Relaxed structures from a DFT study of the step O-H* + Si(nPr)(OMe)3 → O-Si(nPr)(OMe)2* + MeOH on amorphous SiO2 with 4.1 OH per nm²

They can include metastable forms, forms that only their symmetry keeps from distorting, and reference structures, such as a clean host or a free molecule. Many lattices were held, and may come from another functional. Learned potentials proposed many of the starting structures, and made any amorphous part.

A slab (5 C, 24 H, 62 O and 30 Si atoms), relaxed in r2SCAN+rVV10 with the first 34 atoms held:
121
Lattice="12.0481 0 0 -0.1842 12.0409 0 0 0 25" pbc="T T F"
H 6.495 8.504 4.75
H 5.891 4.253 4.939
H 1.397 2.37 4.971
H 11.44 11.547 4.986
O 0.269 11.59 5.368
O 0.771 2.226 5.683
O 8.161 3.645 5.842
H 10.634 4.226 5.962
Si 6.606 3.958 6.186
Si 6.571 8.685 6.199
Si 0.771 0.764 6.404
O 7.192 10.182 6.494
H 2.94 4.14 6.634
Si 9.444 3.98 6.777
O 7.549 7.546 6.842
O 5.076 8.57 6.836
O 5.941 2.668 6.898
O 2.237 0.405 6.96
O 6.488 5.182 7.231
O 9.145 0.083 7.454
O 11.695 0.874 7.534
O 9.067 5.368 7.56
O 3.884 10.753 7.625
O 9.703 2.679 7.701
Si 7.654 6.183 7.718
Si 7.948 10.878 7.75
Si 3.326 0.06 8.096
Si 10.2 1.178 8.051
Si 4.285 9.267 8.062
O 8.806 9.659 8.397
O 2.968 8.441 8.585
O 6.863 11.426 8.851
O 5.329 9.28 9.312
O 2.308 11.819 9.435
Si 3.021 4.296 8.078
O 3.039 5.894 8.187
O 4.473 1.162 8.41
Si 5.367 2.512 8.421
O 4.384 3.743 8.745
O 1.806 3.614 8.912
O 7.332 6.421 9.291
Si 2.866 7.013 9.307
O 6.529 2.614 9.562
O 10.34 1.087 9.654
O 1.415 6.775 9.993
Si 9.202 9.472 9.962
O 10.687 10.006 10.226
O 11.721 3.265 10.293
O 4.143 7.018 10.32
Si 1.287 3.316 10.421
O 9.035 3.173 10.525
O 9.011 7.961 10.476
Si 7.106 11.48 10.453
Si 10.444 2.353 10.672
Si 7.664 7.082 10.725
Si 4.962 8.396 10.657
O 7.951 0.851 10.814
Si 7.604 2.428 10.767
Si 2.008 0.288 10.891
O 8.18 10.354 10.851
O 1.955 1.926 10.972
O 0.324 11.81 11.124
O 6.408 7.995 11.243
O 1.656 4.58 11.409
Si 1.155 6.139 11.462
Si 11.411 10.595 11.547
O 5.852 11.284 11.455
O 3.949 9.246 11.583
O 7.95 6.051 11.932
O 11.672 6.22 12.01
O 2.764 11.627 12.02
O 0.23 9.342 12.09
O 10.714 1.832 12.167
O 7.125 2.764 12.277
O 1.942 7.18 12.446
O 10.318 11.221 12.591
Si 3.367 10.269 12.695
Si 1.158 8.471 13.095
Si 5.958 11.243 13.105
Si 10.311 0.685 13.241
H 8.034 10.409 13.217
Si 8.218 6.419 13.508
O 8.763 0.987 13.613
Si 7.367 1.841 13.622
Si 11.237 6.577 13.553
O 9.714 7.062 13.608
O 2.278 9.498 13.626
O 7.156 10.25 13.588
O 6.229 0.697 13.661
O 4.581 10.644 13.676
H 7.078 8.361 13.862
H 1.783 3.57 14.001
O 7.13 7.426 14.119
O 0.128 7.784 14.146
O 8.179 5.053 14.375
O 11.486 5.248 14.421
O 11.28 0.709 14.518
H 1.956 1.924 14.656
H 7.329 3.693 14.772
H 11.604 1.563 14.871
O 7.174 2.738 14.933
C 1.707 2.957 14.903
H 8.921 4.784 14.953
O 0.361 2.968 15.41
H 2.405 3.322 15.661
Si 11.586 4.343 15.757
O 10.034 3.894 16.018
H 11.409 7.177 16.677
H 10.072 2.012 16.91
H 1.302 5.567 16.884
H 8.542 2.906 17.011
C 9.625 2.998 17.064
C 0.279 5.276 17.161
C 11.523 6.525 17.551
H 10.509 6.231 17.847
H 9.922 3.392 18.041
H 0.388 4.609 18.026
H 1.13 7.648 18.383
C 0.132 7.311 18.677
H 11.594 8.194 18.942
H 0.24 6.695 19.574

A slab (5 C, 24 H, 62 O and 30 Si atoms), relaxed in rev-vdW-DF2 with the first 34 atoms held:
121
Lattice="12.0481 0 0 -0.1842 12.0409 0 0 0 25" pbc="T T F"
H 6.495 8.504 4.75
H 5.891 4.253 4.939
H 1.397 2.37 4.971
H 11.44 11.547 4.986
O 0.269 11.59 5.368
O 0.771 2.226 5.683
O 8.161 3.645 5.842
H 10.634 4.226 5.962
Si 6.606 3.958 6.186
Si 6.571 8.685 6.199
Si 0.771 0.764 6.404
O 7.192 10.182 6.494
H 2.94 4.14 6.634
Si 9.444 3.98 6.777
O 7.549 7.546 6.842
O 5.076 8.57 6.836
O 5.941 2.668 6.898
O 2.237 0.405 6.96
O 6.488 5.182 7.231
O 9.145 0.083 7.454
O 11.695 0.874 7.534
O 9.067 5.368 7.56
O 3.884 10.753 7.625
O 9.703 2.679 7.701
Si 7.654 6.183 7.718
Si 7.948 10.878 7.75
Si 3.326 0.06 8.096
Si 10.2 1.178 8.051
Si 4.285 9.267 8.062
O 8.806 9.659 8.397
O 2.968 8.441 8.585
O 6.863 11.426 8.851
O 5.329 9.28 9.312
O 2.308 11.819 9.435
Si 3.005 4.293 8.08
O 2.976 5.902 8.175
O 4.478 1.165 8.43
Si 5.369 2.527 8.436
O 4.386 3.772 8.766
O 1.791 3.583 8.913
O 7.324 6.404 9.307
Si 2.845 7.013 9.323
O 6.534 2.633 9.583
O 10.339 1.087 9.67
O 1.389 6.804 10.035
Si 9.216 9.459 9.969
O 10.71 10.007 10.236
O 11.72 3.285 10.325
O 4.148 6.987 10.323
Si 1.297 3.314 10.447
O 9.039 7.935 10.488
Si 7.106 11.475 10.468
O 9.032 3.198 10.567
Si 10.442 2.357 10.704
Si 4.961 8.383 10.667
Si 7.594 2.441 10.811
Si 7.673 7.063 10.75
Si 2.032 0.282 10.916
O 7.951 0.853 10.855
O 8.187 10.34 10.872
O 1.984 1.928 11.012
O 0.338 11.808 11.175
O 6.415 7.995 11.271
O 1.685 4.583 11.439
Si 1.152 6.142 11.512
O 5.848 11.264 11.483
O 3.923 9.219 11.599
Si 11.411 10.588 11.589
O 7.951 6.031 11.977
O 11.657 6.214 12.065
O 0.217 9.317 12.14
O 2.805 11.633 12.054
O 10.726 1.838 12.21
O 7.092 2.781 12.325
O 1.956 7.166 12.518
O 10.299 11.213 12.637
Si 3.381 10.253 12.736
Si 5.984 11.22 13.145
Si 1.157 8.465 13.167
H 8.089 10.392 13.226
Si 10.312 0.691 13.299
Si 8.198 6.416 13.568
Si 11.225 6.573 13.622
O 7.21 10.237 13.625
O 6.211 0.683 13.713
O 8.759 1.016 13.685
Si 7.339 1.855 13.684
O 9.698 7.085 13.678
O 2.276 9.511 13.694
O 4.615 10.584 13.729
H 7.07 8.373 13.931
H 1.807 3.537 14.052
O 7.086 7.42 14.175
O 0.129 7.777 14.239
O 8.172 5.043 14.451
O 11.465 5.225 14.484
O 11.295 0.698 14.581
H 2.026 1.916 14.79
H 11.628 1.561 14.939
H 7.291 3.711 14.852
O 7.1 2.749 15.004
C 1.747 2.96 14.99
H 8.926 4.783 15.038
O 0.395 2.959 15.501
H 2.442 3.382 15.733
Si 11.603 4.343 15.848
O 10.043 3.881 16.128
H 11.424 7.216 16.769
H 1.335 5.613 16.937
H 8.552 2.804 17.047
H 10.158 2.015 17.078
C 9.628 2.977 17.172
C 0.313 5.309 17.238
C 11.547 6.552 17.643
H 10.529 6.246 17.944
H 0.445 4.638 18.109
H 9.827 3.417 18.164
H 1.159 7.688 18.481
C 0.157 7.336 18.777
H 11.607 8.218 19.055
H 0.275 6.709 19.677

A slab (5 C, 24 H, 62 O and 30 Si atoms), relaxed in PBEsol with the first 34 atoms held:
121
Lattice="12.0481 0 0 -0.1842 12.0409 0 0 0 25" pbc="T T F"
H 6.495 8.504 4.75
H 5.891 4.253 4.939
H 1.397 2.37 4.971
H 11.44 11.547 4.986
O 0.269 11.59 5.368
O 0.771 2.226 5.683
O 8.161 3.645 5.842
H 10.634 4.226 5.962
Si 6.606 3.958 6.186
Si 6.571 8.685 6.199
Si 0.771 0.764 6.404
O 7.192 10.182 6.494
H 2.94 4.14 6.634
Si 9.444 3.98 6.777
O 7.549 7.546 6.842
O 5.076 8.57 6.836
O 5.941 2.668 6.898
O 2.237 0.405 6.96
O 6.488 5.182 7.231
O 9.145 0.083 7.454
O 11.695 0.874 7.534
O 9.067 5.368 7.56
O 3.884 10.753 7.625
O 9.703 2.679 7.701
Si 7.654 6.183 7.718
Si 7.948 10.878 7.75
Si 3.326 0.06 8.096
Si 10.2 1.178 8.051
Si 4.285 9.267 8.062
O 8.806 9.659 8.397
O 2.968 8.441 8.585
O 6.863 11.426 8.851
O 5.329 9.28 9.312
O 2.308 11.819 9.435
Si 3.003 4.293 8.09
O 2.971 5.9 8.192
O 4.473 1.168 8.412
Si 5.364 2.527 8.428
O 4.387 3.771 8.763
O 1.794 3.584 8.921
O 7.34 6.401 9.307
Si 2.842 7.017 9.333
O 6.529 2.622 9.571
O 10.354 1.087 9.663
Si 9.206 9.47 9.972
O 1.393 6.801 10.056
O 11.726 3.286 10.337
O 4.14 6.998 10.332
O 10.698 10.008 10.253
O 9.038 3.193 10.542
Si 1.301 3.312 10.452
O 9.035 7.946 10.479
Si 7.107 11.479 10.464
Si 10.446 2.354 10.692
Si 7.676 7.075 10.746
Si 4.96 8.387 10.661
O 7.972 0.852 10.821
Si 7.606 2.432 10.78
Si 2.027 0.281 10.91
O 8.177 10.342 10.878
O 1.975 1.921 11.007
O 0.341 11.796 11.165
O 6.411 7.991 11.256
O 1.708 4.574 11.437
Si 1.182 6.129 11.533
O 5.85 11.303 11.484
O 3.95 9.232 11.606
Si 11.419 10.581 11.594
O 7.968 6.069 11.987
O 2.801 11.633 12.04
O 11.707 6.159 12.136
O 0.223 9.308 12.137
O 10.714 1.828 12.195
O 7.101 2.774 12.287
O 1.984 7.172 12.517
Si 3.387 10.266 12.726
O 10.337 11.21 12.663
Si 5.97 11.264 13.142
Si 1.176 8.464 13.155
Si 10.306 0.692 13.286
H 8.079 10.492 13.267
O 8.737 0.967 13.627
Si 7.356 1.861 13.646
Si 8.215 6.487 13.566
O 7.193 10.282 13.625
O 6.197 0.724 13.723
Si 11.271 6.564 13.675
O 9.745 7.067 13.696
O 2.288 9.518 13.679
O 4.604 10.627 13.725
H 7.15 8.512 13.878
O 7.16 7.558 14.139
O 0.168 7.789 14.249
O 8.114 5.138 14.478
O 11.246 0.757 14.594
O 11.513 5.264 14.613
H 7.391 3.768 14.733
O 7.213 2.8 14.942
H 1.887 3.285 14.937
H 11.393 1.628 15.051
H 8.817 4.958 15.169
H 1.586 1.653 15.614
C 1.438 2.731 15.78
O 0.024 2.968 15.86
Si 11.459 4.495 16.044
O 9.84 4.302 16.304
H 1.938 3.023 16.72
H 11.786 7.425 16.819
H 8.339 3.096 17.023
H 1.343 5.511 17.144
C 9.29 3.526 17.377
C 0.272 5.407 17.405
H 9.971 2.703 17.653
C 11.723 6.784 17.717
H 10.644 6.68 17.941
H 9.112 4.171 18.256
H 0.249 4.766 18.31
H 1.447 7.619 18.665
C 0.375 7.469 18.881
H -0.066 8.457 19.094
H 0.304 6.862 19.801
